Relaxed structures from a DFT study of Pt(MeCp)Me3 adsorbed on hydroxylated α-Al2O3(0001), with 15.3 bridging OH per nm²

They can include metastable forms and reference structures, such as a clean host or a free molecule. Learned potentials proposed many of the starting structures, and made any amorphous part.

A slab (Al49C9H37O84Pt), relaxed in r2SCAN+rVV10 with the first 35 atoms held:
180
Lattice="12.5758 0 0 -6.2879 10.891 0 0 0 28" pbc="T T F"
Al 0.001 0 5
Al 8.085 1.556 5
Al 3.594 3.112 5
Al -0.897 4.668 5
Al 7.187 6.224 5
Al 2.696 7.78 5
Al -1.796 9.335 5
O 11.002 0.59 5.137
O 1.299 1.069 5.137
O 3.871 1.453 5.137
O 6.511 2.146 5.137
O 9.383 2.625 5.137
O -0.621 3.009 5.137
O 2.019 3.702 5.137
O 4.892 4.181 5.137
O 7.464 4.565 5.137
O -2.472 5.258 5.137
O 0.401 5.737 5.137
O 2.972 6.121 5.137
O 5.612 6.814 5.137
O -4.091 7.293 5.137
O -1.519 7.677 5.137
O 1.121 8.369 5.137
O 3.994 8.848 5.137
O 6.565 9.233 5.137
O -3.37 9.925 5.137
O -0.498 10.404 5.137
O 2.074 10.789 5.137
Al 5.391 1.038 6.002
Al 0.899 2.594 6.002
Al 8.984 4.149 6.002
Al 4.492 5.705 6.002
Al 0.001 7.261 6.002
Al -4.49 8.817 6.002
Al 3.594 10.373 6.002
Al 2.695 0.52 6.281
Al 10.78 2.075 6.281
Al 6.289 3.631 6.281
Al 1.797 5.187 6.281
Al -2.694 6.742 6.281
Al 5.39 8.298 6.281
Al 0.899 9.854 6.28
O 4.275 0.066 7.281
O 6.788 0.56 7.278
O 9.597 0.933 7.278
O -0.215 1.622 7.279
O 2.298 2.115 7.278
O 5.106 2.489 7.279
O 7.868 3.178 7.281
O 10.382 3.671 7.278
O 0.615 4.045 7.279
O 3.377 4.733 7.281
O 5.891 5.227 7.279
O 8.7 5.601 7.28
O -1.114 6.288 7.281
O 1.399 6.782 7.279
O 4.208 7.156 7.279
O 6.97 7.845 7.281
O -3.092 8.339 7.278
O -0.283 8.712 7.277
O 2.478 9.401 7.28
O 4.992 9.894 7.277
O -4.775 10.268 7.279
Al 0 -0.001 8.149
Al -1.794 9.334 8.147
Al 8.086 1.555 8.151
Al 3.594 3.111 8.152
Al -0.896 4.665 8.152
Al 7.187 6.223 8.152
Al 2.697 7.778 8.152
Al 5.387 1.039 8.612
Al 0.897 2.594 8.612
Al 8.98 4.151 8.611
Al 4.489 5.707 8.613
Al 0 7.26 8.611
Al -4.495 8.82 8.612
Al 3.591 10.373 8.611
O 8.36 0.122 9.463
O 11.185 0.481 9.459
O 1.113 0.963 9.466
O 3.869 1.677 9.465
O 6.693 2.035 9.47
O 9.195 2.522 9.466
O -0.624 3.233 9.462
O 2.204 3.59 9.467
O 4.707 4.078 9.468
O 7.463 4.791 9.465
O -2.288 5.146 9.469
O 0.213 5.631 9.468
O 2.97 6.343 9.466
O 5.796 6.703 9.471
O 8.299 7.191 9.467
O -1.52 7.9 9.461
O 1.304 8.257 9.468
O 3.805 8.741 9.463
O 6.562 9.456 9.464
O -3.189 9.812 9.473
O -0.682 10.298 9.462
Al 2.694 0.518 10.394
Al 10.778 2.073 10.383
Al 6.291 3.633 10.388
Al 1.798 5.184 10.39
Al -2.693 6.742 10.382
Al 5.387 8.299 10.392
Al 0.903 9.853 10.387
Al 12.553 0.018 10.717
Al 8.061 1.577 10.723
Al 3.573 3.132 10.723
Al -0.92 4.686 10.725
Al 7.166 6.25 10.724
Al 2.672 7.798 10.724
Al -1.811 9.354 10.712
O 6.938 0.444 11.611
H 4.83 0.61 11.638
O 9.602 1.103 11.569
O -0.425 1.543 11.617
O 2.444 2.001 11.602
H 0.323 2.164 11.625
O 5.114 2.658 11.572
O 7.663 3.1 11.629
O -2.045 3.555 11.612
H 8.418 3.712 11.649
O 0.622 4.206 11.565
O 3.169 4.651 11.632
O 6.045 5.115 11.615
O 8.709 5.773 11.568
O -1.319 6.21 11.63
O 1.544 6.666 11.608
H -0.559 6.817 11.648
O 4.213 7.323 11.573
O 6.764 7.772 11.63
O -2.926 8.224 11.62
H 7.501 8.408 11.639
O -0.275 8.881 11.568
O 2.273 9.322 11.626
O 5.12 9.786 11.581
H 3.031 9.932 11.643
O -4.775 10.439 11.582
O -2.209 10.882 11.612
H 3.919 5.27 11.656
H 7.336 0.155 12.436
H -1.646 3.266 12.437
H 6.45 4.826 12.436
H 1.926 6.384 12.443
H -2.491 7.899 12.412
H 9.767 1.366 12.473
H 2.788 1.736 12.458
H 5.274 2.934 12.474
H 0.802 4.422 12.48
H 8.88 6.031 12.473
H 4.383 7.586 12.478
H -0.108 9.133 12.476
H 5.435 9.566 12.461
H -4.657 10.69 12.502
H -2.731 9.973 13.504
H 0.934 1.67 13.754
H 8.091 7.737 13.874
H 6.442 9.284 14.094
H 5.609 10.865 14.204
C -2.861 9.945 14.577
H -3.14 6.893 14.659
C 1.058 1.755 14.833
C -3.963 7.597 14.824
C 6.128 10.088 14.769
H 1.856 2.465 15.063
H 4.325 1.003 15.205
H 0.124 2.129 15.254
C -3.43 8.885 15.354
C 3.858 0.071 15.486
H 7.922 7.135 15.531
H 5.453 9.673 15.519
Pt -4.736 10.816 15.659
C -3.369 9.266 16.721
H 11.89 0.747 16.836
C -2.741 10.555 16.805
C 0.311 0.503 17.201
H -3.716 8.671 17.552
H 3.75 0.215 17.709
H 0.733 1.38 17.696
H -6.051 10.571 17.914

A slab (Al49C9H37O84Pt), relaxed in r2SCAN+rVV10 with the first 35 atoms held:
180
Lattice="12.5758 0 0 -6.2879 10.891 0 0 0 28" pbc="T T F"
Al 0.001 0 5
Al 8.085 1.556 5
Al 3.594 3.112 5
Al -0.897 4.668 5
Al 7.187 6.224 5
Al 2.696 7.78 5
Al -1.796 9.335 5
O 11.002 0.59 5.137
O 1.299 1.069 5.137
O 3.871 1.453 5.137
O 6.511 2.146 5.137
O 9.383 2.625 5.137
O -0.621 3.009 5.137
O 2.019 3.702 5.137
O 4.892 4.181 5.137
O 7.464 4.565 5.137
O -2.472 5.258 5.137
O 0.401 5.737 5.137
O 2.972 6.121 5.137
O 5.612 6.814 5.137
O -4.091 7.293 5.137
O -1.519 7.677 5.137
O 1.121 8.369 5.137
O 3.994 8.848 5.137
O 6.565 9.233 5.137
O -3.37 9.925 5.137
O -0.498 10.404 5.137
O 2.074 10.789 5.137
Al 5.391 1.038 6.002
Al 0.899 2.594 6.002
Al 8.984 4.149 6.002
Al 4.492 5.705 6.002
Al 0.001 7.261 6.002
Al -4.49 8.817 6.002
Al 3.594 10.373 6.002
Al 2.696 0.519 6.281
Al 10.78 2.075 6.281
Al 6.289 3.631 6.281
Al 1.797 5.187 6.281
Al -2.694 6.743 6.281
Al 5.39 8.299 6.281
Al 0.899 9.854 6.28
O 4.275 0.066 7.281
O 6.788 0.56 7.278
O 9.598 0.933 7.278
O -0.216 1.622 7.28
O 2.298 2.115 7.278
O 5.107 2.489 7.279
O 7.868 3.177 7.281
O 10.382 3.671 7.279
O 0.615 4.045 7.279
O 3.377 4.733 7.28
O 5.891 5.227 7.279
O 8.699 5.601 7.28
O -1.115 6.289 7.281
O 1.399 6.782 7.277
O 4.208 7.156 7.279
O 6.97 7.845 7.281
O -3.093 8.339 7.279
O -0.284 8.712 7.278
O 2.479 9.401 7.279
O 4.993 9.894 7.277
O -4.774 10.268 7.28
Al 2.696 7.778 8.149
Al 0.001 -0.001 8.151
Al 8.086 1.554 8.15
Al 3.595 3.111 8.15
Al -0.897 4.667 8.152
Al 7.188 6.222 8.152
Al -1.795 9.334 8.151
Al 5.388 1.039 8.611
Al 0.896 2.595 8.611
Al 8.98 4.15 8.612
Al 4.489 5.706 8.612
Al -0.002 7.261 8.611
Al -4.494 8.818 8.612
Al 3.592 10.373 8.61
O 8.358 0.121 9.458
O 11.188 0.479 9.464
O 1.113 0.965 9.466
O 3.869 1.677 9.464
O 6.693 2.034 9.472
O 9.197 2.519 9.465
O -0.623 3.233 9.464
O 2.203 3.59 9.467
O 4.706 4.077 9.466
O 7.462 4.789 9.466
O -2.289 5.146 9.469
O 0.213 5.632 9.467
O 2.97 6.343 9.463
O 5.796 6.702 9.469
O 8.299 7.189 9.468
O -1.522 7.9 9.463
O 1.305 8.257 9.463
O 3.809 8.742 9.463
O 6.564 9.456 9.466
O -3.187 9.813 9.471
O -0.685 10.299 9.466
Al 2.694 0.518 10.386
Al 10.782 2.074 10.388
Al 6.289 3.63 10.389
Al 1.796 5.186 10.39
Al -2.693 6.742 10.387
Al 5.391 8.297 10.39
Al 0.9 9.852 10.386
Al 12.554 0.021 10.721
Al 8.068 1.571 10.72
Al 3.57 3.134 10.719
Al -0.921 4.688 10.725
Al 7.165 6.245 10.724
Al 2.674 7.796 10.716
Al -1.815 9.354 10.723
O 6.941 0.445 11.607
H 4.829 0.613 11.599
O 9.61 1.099 11.555
O -0.422 1.542 11.628
O 2.446 2.001 11.609
O 5.109 2.661 11.575
O 7.67 3.098 11.626
O -2.048 3.557 11.608
H 8.427 3.71 11.645
O 0.621 4.213 11.569
O 3.169 4.654 11.628
O 6.04 5.112 11.61
O 8.706 5.77 11.571
O -1.32 6.211 11.629
O 1.545 6.672 11.608
H -0.565 6.823 11.648
O 4.213 7.324 11.569
O 6.762 7.766 11.63
O -2.938 8.226 11.617
O -0.273 8.883 11.564
O 2.28 9.324 11.61
O 5.136 9.783 11.606
H 3.035 9.937 11.614
O -4.768 10.437 11.572
O -2.21 10.885 11.623
H 0.331 2.157 11.651
H 3.919 5.272 11.651
H 7.512 8.384 11.656
H 2.839 1.727 12.441
H -1.668 3.263 12.44
H 6.42 4.837 12.447
H 1.924 6.399 12.447
H -2.531 7.932 12.435
H 5.504 9.513 12.45
H 7.293 0.164 12.457
H 9.793 1.271 12.478
H 5.229 2.937 12.484
H 0.79 4.466 12.476
H 8.872 6.036 12.475
H 4.374 7.583 12.476
H -0.089 9.085 12.482
H -4.616 10.711 12.476
H 7.093 2.26 13.6
H 5.069 0.496 13.731
H 3.026 10.465 13.784
H 1.436 8.853 13.882
C 6.628 1.891 14.507
C 5.558 0.963 14.575
H -0.131 8.726 14.744
C 0.936 8.944 14.849
C 3.047 10.782 14.827
H 9.784 0.885 14.911
H 3.66 10.075 15.387
H 1.366 8.214 15.537
Pt 1.124 10.871 15.576
C 6.984 2.248 15.85
C 5.249 0.741 15.957
H 7.751 2.95 16.141
H 4.469 0.102 16.343
C 6.121 1.551 16.742
H 2.601 9.219 17.061
C 1.894 10.017 17.282
H 1.068 9.607 17.867
H 2.404 10.792 17.858
C 6.115 1.665 18.228
H 5.414 2.441 18.545
H 7.101 1.934 18.608
H 5.811 0.73 18.699

A slab (Al49C9H37O84Pt), relaxed in r2SCAN+rVV10 with the first 35 atoms held:
180
Lattice="12.5758 0 0 -6.2879 10.891 0 0 0 28" pbc="T T F"
Al 0.001 0 5
Al 8.085 1.556 5
Al 3.594 3.112 5
Al -0.897 4.668 5
Al 7.187 6.224 5
Al 2.696 7.78 5
Al -1.796 9.335 5
O 11.002 0.59 5.137
O 1.299 1.069 5.137
O 3.871 1.453 5.137
O 6.511 2.146 5.137
O 9.383 2.625 5.137
O -0.621 3.009 5.137
O 2.019 3.702 5.137
O 4.892 4.181 5.137
O 7.464 4.565 5.137
O -2.472 5.258 5.137
O 0.401 5.737 5.137
O 2.972 6.121 5.137
O 5.612 6.814 5.137
O -4.091 7.293 5.137
O -1.519 7.677 5.137
O 1.121 8.369 5.137
O 3.994 8.848 5.137
O 6.565 9.233 5.137
O -3.37 9.925 5.137
O -0.498 10.404 5.137
O 2.074 10.789 5.137
Al 5.391 1.038 6.002
Al 0.899 2.594 6.002
Al 8.984 4.149 6.002
Al 4.492 5.705 6.002
Al 0.001 7.261 6.002
Al -4.49 8.817 6.002
Al 3.594 10.373 6.002
Al 2.696 0.519 6.281
Al 10.78 2.075 6.281
Al 6.289 3.631 6.281
Al 1.797 5.187 6.281
Al -2.694 6.743 6.281
Al 5.391 8.299 6.281
Al 0.899 9.854 6.28
O 4.275 0.066 7.281
O 6.788 0.56 7.278
O 9.597 0.933 7.278
O -0.216 1.622 7.28
O 2.298 2.116 7.279
O 5.106 2.49 7.28
O 7.868 3.177 7.281
O 10.382 3.67 7.278
O 0.615 4.045 7.279
O 3.377 4.734 7.282
O 5.89 5.228 7.279
O 8.7 5.6 7.279
O -1.113 6.289 7.28
O 1.4 6.782 7.278
O 4.209 7.156 7.28
O 6.969 7.844 7.282
O -3.092 8.338 7.278
O -0.284 8.712 7.279
O 2.478 9.401 7.279
O 4.992 9.895 7.277
O -4.775 10.268 7.279
Al 2.697 7.78 8.149
Al 0.001 -0.001 8.151
Al 8.086 1.554 8.151
Al 3.594 3.111 8.153
Al -0.896 4.665 8.151
Al 7.188 6.222 8.151
Al -1.796 9.334 8.151
Al 5.386 1.038 8.611
Al 0.897 2.594 8.613
Al 8.982 4.149 8.611
Al 4.49 5.707 8.612
Al -0.002 7.261 8.61
Al -4.495 8.819 8.612
Al 3.592 10.374 8.611
O 8.358 0.121 9.46
O 11.187 0.48 9.464
O 1.112 0.965 9.465
O 3.869 1.678 9.465
O 6.693 2.034 9.468
O 9.196 2.52 9.467
O -0.622 3.232 9.465
O 2.204 3.591 9.47
O 4.706 4.078 9.469
O 7.461 4.788 9.461
O -2.284 5.144 9.464
O 0.215 5.632 9.467
O 2.973 6.345 9.468
O 5.792 6.699 9.479
O 8.299 7.187 9.465
O -1.52 7.9 9.463
O 1.303 8.256 9.464
O 3.807 8.743 9.462
O 6.561 9.454 9.462
O -3.186 9.812 9.467
O -0.685 10.3 9.465
Al 2.696 0.519 10.39
Al 10.781 2.072 10.387
Al 6.289 3.629 10.382
Al 1.797 5.186 10.388
Al -2.69 6.741 10.381
Al 5.39 8.299 10.395
Al 0.896 9.853 10.383
Al 12.555 0.018 10.722
Al 8.061 1.574 10.723
Al 3.572 3.132 10.726
Al -0.919 4.686 10.723
Al 7.17 6.244 10.722
Al 2.671 7.8 10.714
Al -1.82 9.356 10.724
O 8.717 5.757 11.549
O 6.937 0.443 11.611
O 9.604 1.097 11.563
O -0.424 1.539 11.631
O 2.445 2.002 11.61
O 5.115 2.661 11.57
O 7.666 3.099 11.627
O -2.044 3.554 11.612
H 8.427 3.705 11.635
O 0.622 4.212 11.569
O 3.171 4.655 11.633
O 6.057 5.109 11.627
O -1.321 6.208 11.629
O 1.55 6.669 11.612
O 4.205 7.345 11.595
O 6.772 7.766 11.626
O -2.944 8.22 11.611
H 7.517 8.391 11.629
O -0.278 8.878 11.568
O 2.27 9.325 11.614
O 5.136 9.782 11.599
H 3.019 9.947 11.629
O -4.764 10.436 11.557
O -2.218 10.877 11.628
H 4.824 0.6 11.653
H 0.332 2.15 11.655
H 3.922 5.271 11.655
H -0.568 6.822 11.653
H 7.333 0.16 12.439
H 2.823 1.712 12.444
H -1.648 3.259 12.435
H 6.497 4.777 12.415
H 1.963 6.379 12.429
H -2.548 7.931 12.436
H 9.774 1.319 12.477
H 5.274 2.922 12.477
H 0.789 4.471 12.475
H 8.925 5.953 12.461
H 4.323 7.727 12.467
H -0.111 9.144 12.471
H 5.463 9.546 12.471
H -4.615 10.659 12.476
H 5.197 6.295 13.566
H 7.844 7.09 13.843
H 7.103 9.241 13.854
H 3.287 9.266 13.863
H 4.148 10.746 14.322
H 6.249 10.759 14.259
C 5.241 6.505 14.625
H 8.15 5.57 14.706
C 3.747 9.802 14.695
C 6.658 9.829 14.661
C 7.825 6.609 14.824
H 3.097 6.521 15.272
C 6.444 6.658 15.383
H 2.985 10.015 15.448
H -5.146 10.073 15.395
C 4.142 6.591 15.536
H -4.037 7.11 15.479
Pt 5.228 8.649 15.56
H 11.501 0.234 16.521
C 6.083 6.849 16.744
C 4.652 6.803 16.839
C 5.207 10.14 16.986
H 6.773 6.986 17.564
H 4.308 10.038 17.596
H 6.091 10.037 17.616
H 4.071 6.909 17.742

A slab (Al49C9H37O84Pt), relaxed in r2SCAN+rVV10 with the first 35 atoms held:
180
Lattice="12.5758 0 0 -6.2879 10.891 0 0 0 28" pbc="T T F"
Al 0.001 0 5
Al 8.085 1.556 5
Al 3.594 3.112 5
Al -0.897 4.668 5
Al 7.187 6.224 5
Al 2.696 7.78 5
Al -1.796 9.335 5
O 11.002 0.59 5.137
O 1.299 1.069 5.137
O 3.871 1.453 5.137
O 6.511 2.146 5.137
O 9.383 2.625 5.137
O -0.621 3.009 5.137
O 2.019 3.702 5.137
O 4.892 4.181 5.137
O 7.464 4.565 5.137
O -2.472 5.258 5.137
O 0.401 5.737 5.137
O 2.972 6.121 5.137
O 5.612 6.814 5.137
O -4.091 7.293 5.137
O -1.519 7.677 5.137
O 1.121 8.369 5.137
O 3.994 8.848 5.137
O 6.565 9.233 5.137
O -3.37 9.925 5.137
O -0.498 10.404 5.137
O 2.074 10.789 5.137
Al 5.391 1.038 6.002
Al 0.899 2.594 6.002
Al 8.984 4.149 6.002
Al 4.492 5.705 6.002
Al 0.001 7.261 6.002
Al -4.49 8.817 6.002
Al 3.594 10.373 6.002
Al 2.696 0.519 6.281
Al 10.78 2.075 6.281
Al 6.289 3.631 6.281
Al 1.797 5.187 6.281
Al -2.694 6.743 6.281
Al 5.39 8.299 6.281
Al 0.899 9.854 6.28
O 4.275 0.066 7.281
O 6.788 0.559 7.278
O 9.598 0.933 7.279
O -0.215 1.621 7.28
O 2.298 2.115 7.279
O 5.106 2.489 7.279
O 7.869 3.177 7.281
O 10.382 3.67 7.278
O 0.615 4.044 7.279
O 3.377 4.733 7.281
O 5.89 5.227 7.279
O 8.7 5.601 7.278
O -1.114 6.289 7.28
O 1.399 6.782 7.277
O 4.208 7.156 7.278
O 6.97 7.845 7.281
O -3.093 8.338 7.279
O -0.284 8.712 7.278
O 2.479 9.401 7.279
O 4.992 9.894 7.278
O -4.775 10.268 7.28
Al 7.188 6.222 8.149
Al 2.696 7.779 8.147
Al 8.086 1.554 8.152
Al 3.595 3.111 8.151
Al -0.897 4.666 8.151
Al -1.796 9.334 8.152
Al -6.287 10.889 8.151
Al 5.387 1.038 8.611
Al 0.896 2.594 8.612
Al 8.981 4.149 8.611
Al 4.49 5.707 8.611
Al -0.003 7.261 8.611
Al -4.495 8.818 8.613
Al 3.592 10.373 8.611
O 8.36 0.121 9.462
O 11.188 0.48 9.464
O 1.114 0.964 9.467
O 3.869 1.677 9.464
O 6.694 2.034 9.468
O 9.197 2.519 9.467
O -0.622 3.232 9.465
O 2.202 3.589 9.47
O 4.705 4.076 9.466
O 7.462 4.789 9.461
O -2.288 5.145 9.467
O 0.213 5.631 9.464
O 2.97 6.343 9.463
O 5.793 6.702 9.473
O 8.299 7.187 9.466
O -1.521 7.9 9.464
O 1.304 8.258 9.461
O 3.807 8.741 9.463
O 6.563 9.455 9.466
O -3.187 9.812 9.47
O -0.686 10.299 9.466
Al 2.697 0.518 10.388
Al 10.781 2.072 10.388
Al 6.291 3.629 10.386
Al 1.794 5.185 10.387
Al -2.691 6.741 10.387
Al 5.388 8.297 10.396
Al 0.897 9.853 10.384
Al 12.556 0.02 10.721
Al 8.063 1.576 10.724
Al 3.573 3.132 10.722
Al -0.921 4.685 10.723
Al 7.169 6.242 10.717
Al 2.671 7.798 10.712
Al -1.818 9.355 10.725
O 6.936 0.444 11.609
H 4.826 0.598 11.649
O 9.604 1.096 11.566
O -0.423 1.539 11.63
O 2.45 2.002 11.615
O 5.114 2.658 11.569
O 7.66 3.098 11.627
O -2.046 3.554 11.609
O 0.622 4.212 11.573
O 3.177 4.662 11.622
O 6.04 5.113 11.603
H 3.923 5.287 11.599
O 8.708 5.765 11.566
O -1.32 6.208 11.628
O 1.539 6.67 11.595
H -0.565 6.821 11.648
O 4.204 7.332 11.582
O 6.769 7.764 11.628
O -2.941 8.221 11.613
O -0.275 8.879 11.568
O 2.274 9.325 11.616
O 5.133 9.783 11.592
H 3.025 9.944 11.621
O -4.768 10.435 11.57
O -2.218 10.877 11.629
H 0.328 2.155 11.656
H 8.413 3.712 11.652
H 7.517 8.386 11.65
H 7.323 0.16 12.441
H 2.854 1.709 12.435
H -1.66 3.268 12.44
H 6.413 4.829 12.441
H -2.542 7.932 12.437
H 9.781 1.324 12.478
H 5.296 2.9 12.477
H 0.777 4.489 12.475
H 8.882 6.004 12.475
H 1.894 6.424 12.452
H 4.304 7.609 12.497
H -0.103 9.118 12.478
H 5.448 9.539 12.465
H -4.608 10.697 12.476
H 6.129 6.955 13.607
H 4.068 5.232 13.72
H 2 8.137 13.817
H 3.672 9.638 13.866
C 5.684 6.553 14.51
C 4.6 5.64 14.569
C 1.987 7.748 14.837
H 5.201 9.765 14.782
H 1.549 6.746 14.852
C 4.132 9.546 14.852
H 1.368 8.403 15.452
H 3.676 10.278 15.52
Pt 3.912 7.624 15.578
C 4.32 5.368 15.947
C 6.083 6.844 15.857
H 6.895 7.491 16.156
H 3.565 4.696 16.326
C 5.254 6.099 16.742
H 2.496 9.32 17.072
C 3.164 8.488 17.288
H 2.614 7.729 17.848
H 4.003 8.853 17.885
C 5.355 6.07 18.228
H 5.989 5.239 18.548
H 5.792 6.99 18.614
H 4.376 5.936 18.69

The free adsorbate (C9H16Pt), relaxed in r2SCAN+rVV10:
26
C9H16Pt
Pt -0.157 0.467 0.145
C 1.162 -1.168 1.145
C 1.163 -1.433 -0.257
C 0.641 -2.663 -0.918
C 1.768 -0.323 -0.908
C 2.165 0.621 0.096
C 1.794 0.099 1.355
H 0.786 -1.83 1.91
H 0.372 -2.469 -1.956
H -0.24 -3.047 -0.403
H 1.4 -3.45 -0.911
H 1.927 -0.229 -1.971
H 2.654 1.566 -0.08
H 1.944 0.58 2.309
C -1.91 -0.328 -0.579
H -1.7 -0.8 -1.541
H -2.678 0.432 -0.719
H -2.277 -1.078 0.125
C -0.676 2.155 -0.917
H -0.635 1.936 -1.985
H 0.033 2.949 -0.679
H -1.68 2.493 -0.662
C -1.315 1.274 1.643
H -0.898 2.237 1.942
H -2.345 1.419 1.32
H -1.302 0.592 2.495
